Relaxed structures: RaIn2P2

One point defect at a time was put into RaIn2P2: P-on-In antisite; Ra vacancy; In interstitial. The perfect cell has 30 atoms. Its lattice was held, and the atoms relaxed.

A neutral P-on-In antisite in RaIn2P2 (P63/mmc), 30-atom cell, relaxed in r2SCAN (VASP):
{"group": "P31m", "cell": {"a": 7.32, "c": 18.811}, "sites": [["In", "1a", 0, 0, 0.685], ["In", "2b", "1/3", "2/3", 0.6747], ["In", "2b", "1/3", "2/3", 0.8218], ["In", "3c", 0, 0.333, 0.1749], ["In", "3c", 0, 0.333, 0.324], ["P", "1a", 0, 0, 0.1163], ["P", "1a", 0, 0, 0.3819], ["P", "1a", 0, 0, 0.8358], ["P", "2b", "1/3", "2/3", 0.117], ["P", "2b", "1/3", "2/3", 0.3814], ["P", "3c", 0, 0.3267, 0.8784], ["P", "3c", 0, 0.3294, 0.6204], ["Ra", "3c", 0, 0.6655, 0.9985], ["Ra", "3c", 0, 0.6665, 0.5008]]}

A neutral P-on-In antisite in RaIn2P2 (P63/mmc), 30-atom cell, relaxed in PBEsol (VASP):
{"group": "P31m", "cell": {"a": 7.268, "c": 18.53}, "sites": [["In", "1a", 0, 0, 0.3161], ["In", "2b", "1/3", "2/3", 0.1777], ["In", "2b", "1/3", "2/3", 0.3263], ["In", "3c", 0, 0.6672, 0.6753], ["In", "3c", 0, 0.6675, 0.8253], ["P", "1a", 0, 0, 0.165], ["P", "1a", 0, 0, 0.6169], ["P", "1a", 0, 0, 0.8851], ["P", "2b", "1/3", "2/3", 0.6177], ["P", "2b", "1/3", "2/3", 0.8835], ["P", "3c", 0, 0.6703, 0.381], ["P", "3c", 0, 0.6803, 0.1205], ["Ra", "3c", 0, 0.3334, 0.4994], ["Ra", "3c", 0, 0.3364, 0.0005]]}

A neutral Ra vacancy in RaIn2P2 (P63/mmc), 30-atom cell, spin-polarized, relaxed in r2SCAN (VASP):
{"group": "P-31m", "cell": {"a": 7.32, "c": 18.811}, "sites": [["In", "6k", 0, 0.3328, 0.8275], ["In", "6k", 0, 0.333, 0.6769], ["P", "6k", 0, 0.3335, 0.3807], ["P", "6k", 0, 0.3343, 0.1222], ["Ra", "1b", 0, 0, 0.5], ["Ra", "2c", "1/3", "2/3", 0], ["Ra", "2d", "1/3", "2/3", 0.5]]}

A neutral In interstitial in RaIn2P2 (P63/mmc), 30-atom cell, spin-polarized, relaxed in r2SCAN (VASP):
{"group": "P-62m", "cell": {"a": 7.32, "c": 18.811}, "sites": [["In", "1a", 0, 0, 0], ["In", "6i", 0, 0.3327, 0.426], ["In", "6i", 0, 0.6404, 0.077], ["P", "6i", 0, 0.3187, 0.1327], ["P", "6i", 0, 0.6651, 0.3692], ["Ra", "2e", 0, 0, 0.2562], ["Ra", "4h", "1/3", "2/3", 0.2516]]}

A neutral In interstitial in RaIn2P2 (P63/mmc), 30-atom cell, spin-polarized, relaxed in PBEsol (VASP):
{"group": "P-62m", "cell": {"a": 7.268, "c": 18.53}, "sites": [["In", "1b", 0, 0, 0.5], ["In", "6i", 0, 0.3609, 0.4225], ["In", "6i", 0, 0.6674, 0.0745], ["P", "6i", 0, 0.3349, 0.1317], ["P", "6i", 0, 0.6835, 0.3665], ["Ra", "2e", 0, 0, 0.2436], ["Ra", "4h", "1/3", "2/3", 0.2485]]}
